Relaxed point defects in Na3TeF (Pm-3m)

Each is one defect in a periodic cell, named by the atoms that it adds and removes. Nearby atoms may have rearranged, and its site needn't be the most stable one. Unless it was free, the lattice is the bulk crystal's, which may come from another functional.

One Te vacancy (F10Na30Te9, charge +2), relaxed in r2SCAN+rVV10:
49
Lattice="9.2808 -4.6404 0 4.6404 9.2808 0 0 4.6404 9.2808" pbc="T T T"
Na 6.789 -2.18 0.015
Te 9.248 -0.154 0.035
F 6.969 -2.326 2.307
F 2.306 2.331 2.293
F 6.972 2.311 2.299
F 11.609 2.313 2.291
Na 4.663 2.365 2.324
Na 7.011 4.625 2.332
F 6.954 6.975 2.265
Na 2.445 0.01 2.414
Na 6.918 0.013 2.36
Na 9.269 2.292 2.365
Na 2.33 4.642 2.376
Na 11.472 4.636 2.433
Na 4.654 6.818 2.415
Na 9.276 6.968 2.366
Na 9.274 -2.182 2.478
Te 4.648 9.263 4.459
Te 4.656 -0.004 4.646
Na 2.372 2.307 4.627
Na 6.951 2.336 4.635
Te 4.675 4.618 4.631
Te 9.25 4.659 4.645
Na 6.976 6.94 4.628
Na 2.326 6.963 4.634
Na 11.556 6.968 4.638
Te 9.27 0.014 4.814
Na 2.457 4.643 6.84
Na 11.47 9.265 6.849
Na 4.653 11.448 6.791
Na 4.65 2.31 6.912
Na 9.269 2.461 6.866
Na 6.913 4.649 6.943
Na 11.591 4.635 6.897
Na 9.261 6.911 6.943
Na 4.659 6.99 6.916
Na 7.012 9.262 6.909
F 6.97 2.302 7.004
F 11.621 6.948 6.974
F 2.315 6.965 6.977
F 6.955 6.965 6.97
F 6.959 11.601 6.964
Te 4.685 9.434 9.233
Te 4.476 4.693 9.269
Na 11.468 6.771 9.273
Na 6.964 6.957 9.273
Na 2.458 7.147 9.273
Te 9.449 9.224 9.279
Na 7.142 11.459 9.257

One Te vacancy (F10Na30Te9, charge -2, atomic moments summing to 0.5 μB), relaxed in r2SCAN+rVV10:
49
Lattice="9.2808 -4.6404 0 4.6404 9.2808 0 0 4.6404 9.2808" pbc="T T T"
Na 11.657 2.372 0.002
Te 4.65 4.515 0.03
Na 6.845 7.05 0.035
Na 9.33 -2.406 2.221
Na 11.718 4.602 2.234
Na 7.003 -0.027 2.281
Na 4.638 2.303 2.305
F 6.952 2.308 2.332
Na 9.283 2.337 2.292
Na 2.316 4.642 2.287
Na 6.938 4.631 2.311
Na 9.296 6.934 2.272
F 11.618 6.927 2.304
Na 4.63 7.016 2.267
Na 6.873 9.281 2.269
F 11.549 2.277 2.391
F 2.381 2.365 2.379
F 7.004 6.906 2.371
Te 9.283 -0.019 4.484
Te 4.642 -0.001 4.635
Na 6.969 2.307 4.632
Te 9.267 4.637 4.618
Na 11.638 6.937 4.616
Na 2.324 6.961 4.634
Na 6.951 6.973 4.634
Na 2.291 2.338 4.659
Te 4.658 4.642 4.66
Te 4.647 9.298 4.788
F 6.922 2.37 6.898
F 11.543 6.911 6.894
F 2.378 7 6.878
F 6.974 6.968 6.932
Na 7.047 -0.005 7.005
F 2.308 2.35 6.969
Na 4.629 2.341 6.999
Na 9.295 2.266 6.998
Na 6.995 4.644 6.964
Na 11.61 4.634 6.984
Na 2.204 4.676 7.041
Na 4.646 6.942 6.975
Na 9.285 6.972 6.978
Na 6.924 9.303 6.993
Na 4.594 11.682 7.046
Na 7.088 2.222 9.237
Te 9.282 4.76 9.241
Te 4.749 4.589 9.27
Na 2.273 6.901 9.267
Na 6.964 6.962 9.271
Te 9.179 9.327 9.274

One Te vacancy (F10Na30Te9, charge -1, atomic moments summing to 0.3 μB), relaxed in r2SCAN+rVV10:
49
Lattice="9.2808 -4.6404 0 4.6404 9.2808 0 0 4.6404 9.2808" pbc="T T T"
Na 2.31 2.291 0.034
Te 4.643 4.613 0.011
Te 9.214 4.664 0.002
Na 6.924 7.021 0.013
Na 11.644 4.635 2.243
Na 9.333 -2.349 2.279
Na 2.312 0.038 2.293
Na 6.991 -0.018 2.297
Na 4.659 2.311 2.328
F 6.967 2.308 2.324
Na 9.292 2.34 2.292
F 11.612 2.331 2.316
Na 6.951 4.642 2.32
Na 2.346 4.664 2.301
F 11.613 6.941 2.31
Na 4.649 7.02 2.265
F 6.962 6.958 2.332
Na 9.278 6.959 2.305
F 2.394 2.397 2.393
Te 4.643 -0.002 4.635
Te 9.304 0.012 4.608
Na 6.972 2.31 4.637
Te 9.279 4.624 4.614
Na 11.609 6.936 4.615
Na 2.326 6.963 4.631
Na 6.948 6.969 4.629
Na 2.318 2.34 4.661
Te 4.649 4.654 4.655
Te 4.622 9.268 4.664
F 6.965 2.317 6.938
F 11.533 6.878 6.88
F 6.959 6.969 6.941
Na 9.269 6.964 6.945
F 2.313 2.336 6.964
Na 4.648 2.321 6.969
Na 9.277 2.254 7.001
Na 2.275 4.642 7.036
Na 6.977 4.634 6.954
Na 11.578 4.612 6.972
F 2.312 6.946 6.952
Na 4.63 6.937 6.974
Na 11.613 9.236 6.979
Na 6.939 9.294 6.971
Na 4.592 11.623 6.992
Na 11.623 6.99 9.238
Na 7.006 2.25 9.26
Te 4.714 4.611 9.271
Te 9.285 4.664 9.262
Na 6.966 6.963 9.27

One Na vacancy (F10Na29Te10, charge -1), relaxed in r2SCAN+rVV10:
49
Lattice="9.2808 -4.6404 0 4.6404 9.2808 0 0 4.6404 9.2808" pbc="T T T"
Te 4.647 4.628 0.013
Na 7.072 -2.328 0.072
Na 2.19 2.31 0.079
Na 7.121 -0.088 2.315
F 2.478 2.31 2.321
Na 4.687 2.264 2.323
F 6.995 2.302 2.316
F 11.604 2.32 2.317
Na 9.308 2.365 2.316
Na 2.201 4.552 2.303
Na 6.957 4.638 2.324
Na 11.725 4.724 2.327
Na 4.619 6.909 2.319
F 6.935 6.971 2.319
Na 9.246 7.007 2.313
F 11.455 6.961 2.319
Na 6.81 9.357 2.329
Na 2.214 2.316 4.565
Na 6.964 2.309 4.642
Te 4.652 4.624 4.647
Te 9.276 4.642 4.629
Na 2.316 6.953 4.641
Na 6.956 6.965 4.642
Na 11.736 6.961 4.562
Te 4.646 0.006 4.653
Te 9.293 0.04 4.687
Te 4.631 9.215 4.698
F 2.317 2.312 6.941
Na 9.299 6.956 6.907
F 11.618 6.954 6.932
Na 6.967 -0.005 6.951
Na 4.642 2.321 6.961
F 6.969 2.319 6.976
Na 9.281 2.326 6.959
Na 2.317 4.638 6.963
Na 6.962 4.634 6.96
Na 11.597 4.639 6.968
Na 4.627 6.942 7.006
F 2.307 6.959 6.989
F 6.963 6.956 6.957
Na 6.966 9.276 6.959
Na 4.645 11.592 6.965
Te 9.306 4.696 9.216
Te 4.629 13.861 9.24
Te 4.634 4.629 9.279
Na 6.986 6.947 9.273
Na 11.599 6.961 9.275
Te 9.287 9.284 9.273
Na 6.956 11.602 9.272

One interstitial F atom (F11Na30Te10, charge +1), relaxed in r2SCAN+rVV10:
51
Lattice="9.2808 -4.6404 0 4.6404 9.2808 0 0 4.6404 9.2808" pbc="T T T"
Na 6.982 -2.737 0.037
Te 5.236 -0.073 0.047
Te 8.292 -0.067 0.049
Te 0.197 -0.024 0.032
F 10.74 0.008 0.048
Na 11.643 2.161 0.046
Na 2.279 2.502 0.043
Na 6.972 2.576 0.033
Te 9.343 4.522 0.046
Te 4.774 4.636 0.046
Na 7.009 6.848 0.034
F 2.353 2.314 2.296
F 11.597 2.253 2.345
Na 2.351 4.621 2.252
F 7.044 6.957 2.339
Na 9.268 -2.425 2.409
Na 4.699 2.323 2.367
F 6.975 2.338 2.429
Na 9.257 2.279 2.401
Na 11.619 4.528 2.427
F 11.617 6.805 2.439
Na 4.676 6.914 2.351
Na 9.343 6.86 2.416
Na 6.958 9.272 2.414
Na 6.985 4.634 2.453
Na 6.929 -0.089 2.678
Na 2.35 2.311 4.64
Te 9.328 -0.069 4.654
Na 6.983 2.259 4.684
Te 4.621 4.622 4.671
Te 9.328 4.576 4.739
Na 11.635 6.811 4.735
Na 2.346 6.922 4.704
Na 6.979 6.986 4.658
Te 4.653 9.24 4.687
Te 9.271 9.239 4.675
Na 6.922 4.63 6.696
F 6.976 2.169 6.948
Na 2.35 4.615 6.938
F 6.969 6.988 6.939
Na 11.639 9.167 6.923
Na 6.992 9.281 6.922
Na 4.699 2.234 6.959
Na 9.262 2.244 6.97
F 2.403 2.311 7.012
Na 9.262 6.924 6.981
F 11.609 6.884 7.038
Na 4.684 6.976 6.981
Na 4.695 11.56 6.998
Na 11.628 4.603 7.134
F 2.342 6.937 7.068

One interstitial F atom (F11Na30Te10, charge -1), loosely relaxed in r2SCAN+rVV10:
51
Lattice="9.2808 -4.6404 0 4.6404 9.2808 0 0 4.6404 9.2808" pbc="T T T"
Na 11.511 2.285 0.006
Na 2.326 0.002 2.164
Na 9.266 -2.403 2.278
F 2.333 2.287 2.309
Na 4.689 2.275 2.265
Na 2.349 4.604 2.3
Na 6.938 4.677 2.3
Na 4.588 7.012 2.258
F 6.946 6.997 2.31
Na 9.293 7.054 2.259
Na 7.081 0 2.353
Na 9.282 2.31 2.362
F 11.549 2.288 2.373
F 7.016 2.352 2.362
Na 11.489 4.643 2.357
F 11.597 6.964 2.387
Te 4.648 0.017 4.633
Te 9.272 -0.016 4.648
Na 2.325 2.324 4.632
Na 6.955 2.337 4.631
Te 4.66 4.643 4.625
Te 9.279 4.637 4.642
Na 6.943 7.012 4.612
Na 11.601 6.953 4.646
Te 4.629 9.278 4.648
Na 2.342 6.914 4.662
F 6.961 2.325 6.891
Na 7.068 4.653 6.915
F 11.549 6.925 6.919
F 7.012 7.002 6.903
Na 9.28 6.953 6.924
Na 11.487 9.284 6.928
Na 9.266 2.227 7.027
F 2.309 2.352 6.957
Na 4.653 2.41 7.009
Na 11.623 4.595 6.984
F 2.333 6.919 6.961
Na 4.694 6.918 7.008
Na 6.939 9.32 6.967
Na 4.59 11.648 7.015
Na 2.328 4.633 7.091
Na 6.955 2.339 9.278
F 2.322 4.632 9.266
Te 9.424 4.588 9.27
Te 5.163 4.67 9.276
Na 2.378 6.812 9.271
Na 7.057 6.998 9.276
Te 13.402 9.226 9.278
Te 4.633 9.282 9.272
Te 9.163 9.339 9.27
Na 6.901 11.732 9.273

One interstitial Te atom (F10Na30Te11, charge -2), loosely relaxed in r2SCAN+rVV10:
51
Lattice="9.2808 -4.6404 0 4.6404 9.2808 0 0 4.6404 9.2808" pbc="T T T"
Te 9.172 0.136 0.001
Na 2.189 1.956 0.138
Te 4.65 4.758 0.098
Na 6.887 7.155 0.13
Na 9.381 -2.038 2.209
F 2.379 2.893 2.213
Na 8.663 8.378 2.248
F 7.013 -2.339 2.291
Na 7.016 0.062 2.291
F 6.904 2.334 2.294
Na 4.503 2.41 2.282
Na 9.268 2.455 2.287
F 11.595 2.542 2.298
Na 6.854 4.547 2.327
Na 12.38 4.692 2.347
Na 2.266 4.953 2.257
Na 9.715 5.932 2.289
F 7.665 6.493 2.328
Na 4.56 6.804 2.361
Te 6.091 9.254 2.353
Na 2.158 2.157 4.421
Te 9.269 0.087 4.48
Na 6.875 7.201 4.503
Na 6.914 2.376 4.607
Te 4.582 4.733 4.63
Na 11.525 2.434 4.729
Na 11.565 6.979 4.713
Te 4.763 0.136 4.76
Te 9.2 4.562 4.777
Te 4.193 9.335 5.256
Na 6.797 0.066 6.811
F 6.847 2.488 6.848
Na 2.178 4.642 6.829
Na 6.91 4.764 6.805
F 2.261 2.392 6.91
Na 4.548 2.427 6.883
Na 9.183 2.385 6.897
Na 9.169 7.01 6.892
F 6.906 7.075 6.864
Na 4.53 7.012 7.023
F 11.386 6.999 6.981
Na 6.819 9.387 6.96
Na 4.531 11.654 6.999
F 2.192 6.89 7.095
Na 11.415 4.635 7.284
Te 8.893 0.115 8.727
Te 4.835 4.746 9.007
Na 6.919 2.39 9.143
Te 9.154 9.256 9.09
Na 6.913 7.047 9.213
Na 11.501 7.166 9.219

One interstitial Te atom (F10Na30Te11, charge -1, atomic moments summing to 0.6 μB), loosely relaxed in r2SCAN+rVV10:
51
Lattice="9.2808 -4.6404 0 4.6404 9.2808 0 0 4.6404 9.2808" pbc="T T T"
Na 6.85 7.153 0.029
Na 2.163 2.118 0.057
Te 4.714 4.67 0.134
Na 9.16 -1.807 2.146
F 6.914 -2.209 2.24
Na 11.416 4.615 2.188
Na 3.046 -0.03 2.271
Na 6.857 0.063 2.319
Na 9.309 2.268 2.274
F 11.57 2.295 2.28
F 7.004 2.357 2.296
F 2.573 2.5 2.266
Na 4.741 2.542 2.347
Na 2.354 4.678 2.286
Na 7.104 4.674 2.289
F 7.203 6.888 2.312
Na 9.38 6.871 2.306
Na 4.623 6.632 2.354
Te 4.962 9.399 2.48
Te 9.284 0.041 4.469
Na 2.124 2.106 4.498
Na 6.985 2.38 4.585
Te 9.322 4.651 4.588
Na 11.784 6.783 4.607
Na 6.837 7.161 4.615
Te 4.694 0.032 4.669
Te 4.688 4.679 4.689
Na 2.433 7.079 4.659
Te 4.574 9.175 5.521
Na 6.865 0 6.755
F 6.923 2.414 6.832
Na 9.279 2.398 6.77
Na 2.303 4.63 6.762
F 2.376 2.351 6.942
Na 4.628 2.377 6.906
Na 6.998 4.689 6.879
Na 9.291 6.968 6.873
F 11.521 6.956 6.916
F 2.287 6.919 7.006
F 7.037 6.955 6.993
Na 4.654 11.64 6.962
Na 7.044 9.325 7.128
Na 11.497 4.618 7.172
Na 4.624 6.834 7.169
Te 9.15 0.078 8.595
Na 7.008 2.296 9.155
Te 4.747 4.622 9.204
Te 9.253 4.728 9.179
Na 11.689 7.066 9.213
Te 9.308 9.297 9.231
Na 7.006 6.994 9.265

One interstitial Na atom (F10Na31Te10, charge +1), relaxed in r2SCAN+rVV10:
51
Lattice="9.2808 -4.6404 0 4.6404 9.2808 0 0 4.6404 9.2808" pbc="T T T"
Te 9.314 -0.174 0.076
Te 4.49 0.066 0.074
Na 1.181 1.22 1.375
Na 11.602 4.594 2.233
Na 6.791 0.044 2.319
F 6.954 2.312 2.308
Na 9.269 2.303 2.328
F 11.598 2.31 2.301
Na 6.983 4.607 2.294
Na 9.291 6.787 2.26
Na 4.655 6.938 2.26
F 6.999 6.891 2.337
F 11.522 6.975 2.323
Na 4.691 2.434 2.358
F 2.455 2.47 2.422
Na 2.367 4.709 2.377
Na 8.996 -1.895 2.712
Na 7.393 9.02 2.671
Te 4.739 9.361 4.417
Na 11.599 2.33 4.6
Te 9.292 4.618 4.641
Na 11.444 6.947 4.65
Te 9.278 0.127 4.707
Na 6.96 2.349 4.665
Na 2.401 2.386 4.682
Te 4.667 4.676 4.66
Na 7.006 6.813 4.665
Te 9.342 9.293 4.734
Na 11.597 4.641 6.8
Na 4.698 6.974 6.835
Na 4.63 11.536 6.817
F 2.343 2.325 6.939
F 11.545 6.868 6.901
F 2.382 7.01 6.891
Na 7.017 9.289 6.942
Na 11.524 9.255 6.913
Na 4.634 2.346 7.006
Na 9.262 2.307 6.966
F 6.924 2.353 6.992
Na 6.954 4.621 7.009
Na 2.295 4.651 6.952
F 6.974 6.926 6.964
Na 9.269 6.919 6.99
Te 13.661 8.993 8.987
Na 2.652 7.31 9.062
Na 11.538 6.821 9.241
Te 4.724 9.322 9.205
Na 6.945 2.234 9.272
Na 6.941 6.986 9.274
Te 9.259 9.232 9.279
Na 6.931 11.592 9.252

F in place of one Te atom (F11Na30Te9, charge +1), relaxed in r2SCAN+rVV10:
50
Lattice="9.2808 -4.6404 0 4.6404 9.2808 0 0 4.6404 9.2808" pbc="T T T"
Na 6.873 -2.232 0.007
Te 9.242 -0.071 0.032
Te 4.567 0.018 0.019
Na 11.48 2.16 0.001
Na 6.959 2.311 0.003
Te 9.418 4.615 0.007
Na 6.925 0.009 2.349
F 2.287 2.3 2.288
F 6.956 2.324 2.312
F 11.613 2.311 2.297
Na 4.636 2.356 2.292
Na 2.316 4.609 2.318
Na 6.983 4.628 2.345
F 11.622 6.916 2.295
F 6.942 6.978 2.28
Na 9.281 6.962 2.345
Na 9.275 -2.235 2.391
Na 2.412 0.007 2.367
Na 9.26 2.275 2.36
Na 4.639 6.811 2.436
Na 11.464 4.61 2.457
Te 4.644 9.265 4.493
Na 11.576 6.956 4.632
Te 9.267 9.278 4.647
Te 9.259 -0.022 4.704
Na 6.966 2.328 4.662
Na 2.341 2.352 4.651
Te 4.64 4.614 4.652
Te 9.263 4.633 4.674
Na 2.293 6.902 4.67
Na 6.964 6.941 4.655
Na 4.644 11.514 6.839
Na 6.898 -0.005 6.865
Na 4.631 2.354 6.935
Na 6.968 4.627 6.949
Na 11.576 4.607 6.93
F 2.368 7 6.928
Na 6.983 9.267 6.934
F 6.975 2.283 7.011
Na 4.63 6.933 6.959
Na 9.27 6.937 6.951
F 6.95 6.966 6.976
F 11.63 6.963 6.981
F 6.93 11.602 6.992
Na 9.311 2.208 7.088
Na 2.188 4.673 7.096
F 0.661 5.319 8.622
Na 2.189 6.85 9.237
Te 4.658 9.401 9.249
Na 7.076 11.526 9.271

F in place of one Na atom (F11Na29Te10, charge -2), loosely relaxed in r2SCAN+rVV10:
50
Lattice="9.2808 -4.6404 0 4.6404 9.2808 0 0 4.6404 9.2808" pbc="T T T"
Na 7.032 2.24 0.01
Na 2.395 2.313 0.025
Te 4.674 4.583 0.023
Na 6.926 6.942 0.022
Na 7.141 -2.341 0.247
Na 7.404 -0.395 2.313
Na 0.897 1.065 2.338
Na 4.751 2.112 2.329
F 7.053 2.236 2.321
Na 9.342 2.331 2.33
F 11.62 2.288 2.314
F 2.564 2.401 2.326
Na 2.292 4.595 2.312
Na 7.024 4.574 2.327
Na 11.563 4.952 2.296
F 6.813 6.791 2.325
Na 4.612 6.936 2.319
F 10.723 7.062 2.266
Na 8.769 7.654 2.325
F 8.416 -2.486 2.371
Na 11.777 6.935 4.33
Na 7.019 2.244 4.639
Na 2.416 2.291 4.63
Te 4.694 4.582 4.639
Na 6.934 6.923 4.627
Na 2.338 6.957 4.638
Te 9.373 0.038 4.717
Te 9.292 4.606 4.655
Te 4.69 0.046 4.76
Te 4.665 9.121 4.82
Na 11.606 4.629 6.939
Na 9.35 6.931 6.881
F 11.652 6.923 6.909
Na 4.667 11.536 6.896
Na 4.706 2.283 7.048
F 7.018 2.289 7.015
Na 9.316 2.303 6.984
Na 2.364 4.613 6.951
Na 7.021 4.592 6.954
F 2.342 6.94 6.986
Na 4.68 6.91 6.995
F 7.017 6.908 6.955
Na 7.014 9.233 7.012
Na 11.627 9.239 6.957
F 7 11.56 6.964
Te 4.639 13.764 9.112
Te 4.659 4.685 9.166
Te 9.389 4.666 9.186
Na 11.623 6.939 9.258
Te 9.298 9.224 9.269

Te in place of one F atom (F9Na30Te11, charge -1), loosely relaxed in r2SCAN+rVV10:
50
Lattice="9.2808 -4.6404 0 4.6404 9.2808 0 0 4.6404 9.2808" pbc="T T T"
Te 9.286 4.639 0.008
Na 6.977 6.939 0.014
Na 8.954 -2.325 2.335
Na 6.948 0.001 2.314
Te 2.315 2.328 2.323
F 7.109 2.308 2.31
Na 9.312 2.341 2.306
Na 4.983 2.366 2.307
F 11.602 2.457 2.296
Na 7.002 4.599 2.317
Na 11.567 4.669 2.308
Na 2.319 4.965 2.29
F 6.969 6.807 2.331
Na 9.26 6.923 2.319
Na 4.647 6.958 2.319
F 11.464 6.967 2.319
Na 6.99 8.935 2.34
Na 11.59 2.351 4.618
Te 9.281 4.632 4.619
Te 9.219 0.073 4.687
Na 6.983 2.315 4.671
Te 4.727 4.696 4.692
Na 6.975 6.929 4.679
Na 11.571 6.963 4.672
Te 4.554 9.213 4.7
Te 9.34 9.202 4.722
Na 2.345 2.307 4.973
F 2.288 6.943 6.824
Na 9.242 2.315 6.931
Na 11.593 4.649 6.92
F 11.589 6.927 6.947
Na 4.675 6.958 6.92
Na 4.683 2.324 6.991
F 6.963 2.32 6.957
Na 2.314 4.644 6.963
Na 6.967 4.651 6.956
F 6.978 6.992 6.956
Na 9.284 6.965 6.957
Na 6.974 9.276 6.985
Na 11.599 9.267 6.954
Na 4.614 11.602 6.985
F 6.996 11.622 7.09
Na 2.332 7.008 8.941
Na 6.938 2.32 9.242
Te 4.714 4.566 9.219
Te 9.232 4.714 9.19
Na 6.992 6.953 9.232
Na 11.601 6.989 9.221
Te 13.837 9.224 9.222
Te 4.727 9.343 9.215

Te in place of one Na atom (F10Na29Te11, charge +1), relaxed in r2SCAN+rVV10:
50
Lattice="9.2808 -4.6404 0 4.6404 9.2808 0 0 4.6404 9.2808" pbc="T T T"
Na 11.603 2.319 0.015
Te 9.274 -4.537 0.088
Na 6.788 -2.367 0.079
Te 9.306 -0.117 0.12
Na 2.504 2.352 0.075
Te 9.289 -2.326 2.297
Na 6.852 -0.139 2.316
Na 2.445 0.137 2.316
Na 4.962 2.29 2.331
F 7.098 2.281 2.324
Na 9.321 2.28 2.326
F 11.607 2.319 2.318
F 2.926 2.376 2.31
Na 2.524 4.592 2.309
Na 6.961 4.641 2.319
Na 11.41 4.69 2.33
F 11.007 6.907 2.333
Na 4.614 6.999 2.315
F 6.835 6.996 2.309
Na 8.971 6.975 2.312
Te 9.298 -0.105 4.543
Te 4.63 9.395 4.509
Na 2.5 2.37 4.559
Te 4.695 4.715 4.65
Na 11.437 6.93 4.563
Na 2.326 6.961 4.621
Na 6.999 2.303 4.665
Te 9.246 4.564 4.726
Na 6.944 6.974 4.652
Te 9.278 9.286 4.681
F 2.316 2.37 6.932
Na 2.393 4.66 6.94
F 2.341 6.964 6.949
Na 9.269 6.99 6.902
Na 4.642 11.569 6.866
Na 4.645 2.319 6.961
F 6.976 2.269 6.987
Na 6.931 4.606 6.955
Na 11.61 4.64 6.956
Na 4.669 6.925 7.001
F 6.968 6.961 6.957
F 11.593 6.954 6.964
Na 6.997 9.313 6.959
Na 11.524 9.261 6.972
Na 9.291 2.355 7.051
Te 4.653 4.632 9.234
Te 4.689 9.357 9.187
Na 6.993 6.962 9.263
Te 9.24 9.202 9.269
Na 6.946 11.624 9.252

Te in place of one Na atom (F10Na29Te11, charge +3), loosely relaxed in r2SCAN+rVV10:
50
Lattice="9.2808 -4.6404 0 4.6404 9.2808 0 0 4.6404 9.2808" pbc="T T T"
Na 11.607 2.32 0.016
Te 9.299 4.571 0.004
Te 9.31 -4.494 0.147
Te 9.271 -0.18 0.177
Te 9.286 -2.326 2.303
Na 2.506 -0.081 2.295
Na 6.787 0.063 2.313
F 2.292 2.333 2.302
F 6.952 2.33 2.308
Na 9.249 2.311 2.317
F 11.604 2.31 2.315
Na 4.686 2.381 2.299
Na 11.445 4.549 2.328
Na 6.964 4.635 2.304
Na 2.482 4.711 2.287
Na 4.678 6.944 2.307
F 6.979 6.934 2.301
Na 9.248 6.898 2.318
F 11.644 6.929 2.326
Te 4.668 9.44 4.442
Te 9.263 -0.169 4.475
Na 6.913 2.37 4.619
Te 4.634 4.693 4.613
Na 2.32 6.94 4.617
Na 7.022 6.893 4.621
Te 9.272 9.275 4.627
Na 2.496 2.329 4.703
Te 9.296 4.578 4.699
Na 11.44 6.947 4.716
F 6.984 2.278 6.928
Na 6.911 4.624 6.905
F 2.333 6.948 6.914
F 6.965 6.952 6.944
Na 9.254 6.982 6.942
Na 11.499 9.271 6.95
Na 4.652 11.551 6.911
F 2.312 2.348 6.969
Na 4.649 2.32 6.953
Na 9.286 2.363 6.991
Na 2.431 4.639 6.956
Na 11.608 4.635 6.955
Na 4.677 6.91 6.963
F 11.602 6.958 6.995
Na 7.027 9.28 6.983
Na 6.802 2.291 9.201
Na 2.491 6.957 9.197
Te 4.639 9.323 9.196
Te 4.659 4.627 9.269
Na 6.915 7 9.264
Na 7.027 11.54 9.266

Te in place of one Na atom (F10Na29Te11, charge -1), loosely relaxed in r2SCAN+rVV10:
50
Lattice="9.2808 -4.6404 0 4.6404 9.2808 0 0 4.6404 9.2808" pbc="T T T"
Te 4.566 0.051 0.021
Na 6.936 2.392 0.029
Te 4.753 4.629 0.01
Te 9.328 4.664 0.034
Na 7.157 6.815 0.043
Te 4.699 8.384 0.048
Na 6.525 -2.16 0.064
Na 11.491 2.225 0.079
Na 2.731 2.473 0.057
Te 9.245 -2.773 0.445
Na 2.101 0.187 2.277
Na 11.793 4.836 2.282
Na 7.148 -0.061 2.371
F 11.57 2.231 2.417
F 7.017 2.338 2.405
F 2.649 2.393 2.413
Na 9.316 2.427 2.412
Na 2.094 4.536 2.376
Na 6.994 4.629 2.411
F 6.954 6.892 2.418
F 11.273 7.059 2.414
Na 4.781 2.297 2.453
Na 4.609 6.755 2.51
Na 9.146 7.068 2.492
Na 2.268 2.333 4.596
Na 11.689 7.004 4.597
Te 4.655 0.027 4.699
Na 6.976 2.306 4.71
Te 4.657 4.631 4.719
Te 9.281 4.677 4.676
Na 2.328 6.96 4.673
Na 6.948 6.998 4.675
Te 4.641 9.226 4.669
Te 9.287 0.073 4.785
Na 4.661 11.457 6.812
F 2.357 2.28 6.914
Na 4.617 2.336 6.872
Na 9.286 2.493 6.875
F 11.609 6.941 6.913
Na 4.659 6.977 6.918
Na 9.314 7.043 6.907
Na 6.999 9.286 6.93
F 6.892 2.392 6.979
Na 6.956 4.694 6.998
Na 11.604 4.671 6.959
F 2.38 7.026 6.961
F 6.964 7 6.958
Na 7.069 0.019 7.103
Na 2.233 4.652 7.085
Te 9.211 5.002 9.278

Te in place of one Na atom (F10Na29Te11, charge -3), relaxed in r2SCAN+rVV10:
50
Lattice="9.2808 -4.6404 0 4.6404 9.2808 0 0 4.6404 9.2808" pbc="T T T"
Te 4.7 4.58 0.055
Na 7.042 -2.322 0.172
Na 2.233 2.322 0.202
Te 9.289 -2.318 2.33
Na 7.245 -0.152 2.318
Na 2.054 0.156 2.316
Na 5 2.152 2.295
F 2.991 2.303 2.328
F 7.139 2.303 2.304
F 11.604 2.322 2.318
Na 9.369 2.372 2.317
Na 2.187 4.476 2.338
Na 6.973 4.64 2.31
Na 11.753 4.805 2.309
Na 4.558 6.907 2.328
F 6.793 6.977 2.328
F 10.949 6.986 2.299
Na 8.938 7.122 2.322
Na 11.702 6.968 4.432
Na 2.267 2.322 4.459
Te 9.233 4.706 4.576
Te 4.658 0.026 4.667
Na 11.582 2.335 4.707
Na 7.043 2.375 4.714
Te 4.679 4.583 4.674
Na 6.867 6.913 4.674
Te 9.308 0.374 4.883
Te 4.604 8.925 4.936
Na 4.649 11.559 6.723
F 2.344 2.272 6.836
Na 9.327 7.037 6.789
F 11.636 6.963 6.759
Na 6.995 0.009 6.941
Na 6.959 9.258 6.928
Na 4.645 2.326 6.957
Na 2.292 4.626 6.977
Na 11.61 4.643 6.958
Na 6.981 4.661 6.979
F 6.969 6.96 6.959
F 6.948 2.368 7.077
Na 4.603 6.874 7.135
Na 9.284 2.364 7.189
F 2.294 6.959 7.157
Te 9.331 4.984 8.983
Te 4.618 13.542 9.025
Te 4.639 4.61 9.245
Na 11.627 6.946 9.213
Na 7.061 6.998 9.241
Te 9.25 9.342 9.241
Na 6.88 11.537 9.204

Te in place of one Na atom (F10Na29Te11, charge +2, atomic moments summing to 0.6 μB), relaxed in r2SCAN+rVV10:
50
Lattice="9.2808 -4.6404 0 4.6404 9.2808 0 0 4.6404 9.2808" pbc="T T T"
Na 6.768 -2.372 0.015
Na 2.521 2.334 0.001
Na 11.605 2.317 0.015
Te 9.289 -4.507 0.126
Te 9.285 -0.162 0.158
Te 9.286 -2.321 2.31
Na 6.787 -0.053 2.313
Na 2.508 0.036 2.296
F 2.725 2.349 2.296
F 7.025 2.294 2.315
Na 9.282 2.283 2.318
F 11.606 2.312 2.312
Na 4.839 2.357 2.313
Na 2.525 4.641 2.287
Na 6.962 4.635 2.311
Na 11.415 4.621 2.324
Na 9.099 6.905 2.309
F 11.212 6.912 2.327
Na 4.651 6.979 2.295
F 6.911 6.972 2.298
Te 9.276 -0.155 4.497
Te 4.651 9.427 4.455
Na 2.519 2.341 4.609
Na 6.956 2.321 4.649
Te 4.673 4.716 4.629
Na 2.321 6.949 4.613
Na 6.986 6.939 4.624
Na 11.409 6.925 4.623
Te 9.263 4.555 4.716
Te 9.276 9.277 4.667
F 2.316 2.36 6.938
Na 2.425 4.645 6.942
Na 6.925 4.609 6.932
F 2.337 6.956 6.931
F 6.966 6.955 6.943
Na 9.258 6.977 6.912
Na 4.649 11.552 6.872
Na 4.646 2.32 6.952
F 6.977 2.264 6.967
Na 9.283 2.353 7.034
Na 11.605 4.635 6.951
Na 4.675 6.92 6.974
F 11.595 6.948 6.973
Na 7.015 9.297 6.961
Na 11.507 9.257 6.967
Te 4.656 4.625 9.234
Te 4.67 9.347 9.179
Na 6.954 6.977 9.258
Te 9.262 9.191 9.269
Na 6.984 11.579 9.256
